Relaxed crystal structures

CuTe8S7O32 (P1), relaxed in r2SCAN:
{"group": "P1", "cell": {"a": 8.671, "b": 9.269, "c": 9.493, "alpha": 83.25, "beta": 85.23, "gamma": 85.82}, "sites": [["Te", "1a", 0.7512, 0.8659, 0.6407], ["Te", "1a", 0.1287, -0.0208, 0.2698], ["Te", "1a", 0.0434, 0.0711, 0.9192], ["Te", "1a", 0.4332, 0.228, 0.498], ["Te", "1a", 0.2843, 0.3303, 0.1601], ["Te", "1a", 0.7093, 0.4884, 0.795], ["Te", "1a", 0.5044, 0.5851, 0.5104], ["Te", "1a", 0.9552, 0.7142, 0.9991], ["Cu", "1a", 0.6937, 0.0129, 0.3024], ["S", "1a", 0.0344, 0.6849, 0.4751], ["S", "1a", 0.9633, 0.2767, 0.6091], ["S", "1a", 0.3163, 0.9107, 0.7102], ["S", "1a", 0.2167, 0.5221, 0.825], ["S", "1a", 0.5807, 0.1479, 1.0144], ["S", "1a", 0.6102, 0.7086, 0.2199], ["S", "1a", 0.8672, 0.3488, 0.2246], ["O", "1a", 0.6643, 0.8842, 0.4698], ["O", "1a", 0.0281, 0.77, 0.325], ["O", "1a", 0.6218, 0.174, 0.411], ["O", "1a", 0.9658, 0.8174, 0.573], ["O", "1a", 0.196, 0.6703, 0.512], ["O", "1a", 0.9412, 0.0751, 0.3077], ["O", "1a", 0.0941, 0.9208, 0.0848], ["O", "1a", 0.6906, 0.666, 0.6557], ["O", "1a", 0.9486, 0.1325, 0.7038], ["O", "1a", 0.3074, -0.0038, 0.5676], ["O", "1a", 0.9029, 0.3993, 0.7338], ["O", "1a", 0.2419, 0.0436, 0.8263], ["O", "1a", 0.4783, 0.9009, 0.7518], ["O", "1a", 0.1256, 0.3121, 0.5894], ["O", "1a", 0.3169, 0.2021, 0.3403], ["O", "1a", 0.949, 0.8974, 0.8759], ["O", "1a", 0.2208, 0.3844, 0.928], ["O", "1a", 0.6469, 0.2148, 0.8753], ["O", "1a", 0.1657, 0.6485, 0.9443], ["O", "1a", 0.4934, 0.2986, 0.0827], ["O", "1a", 0.7125, 0.1197, 1.1116], ["O", "1a", 0.3781, 0.5614, 0.7818], ["O", "1a", 0.6149, 0.428, 0.6211], ["O", "1a", 0.192, 0.1647, 0.118], ["O", "1a", 0.6356, 0.6225, 0.102], ["O", "1a", 0.8854, 0.3827, 0.071], ["O", "1a", 0.4496, 0.7465, 0.2665], ["O", "1a", 0.6757, 0.6087, 0.3534], ["O", "1a", 0.9923, 0.4009, 0.2942], ["O", "1a", 0.7067, 0.836, 0.1923], ["O", "1a", 0.8616, 0.6418, 0.8548], ["O", "1a", 0.4275, 0.4377, 0.4153]]}
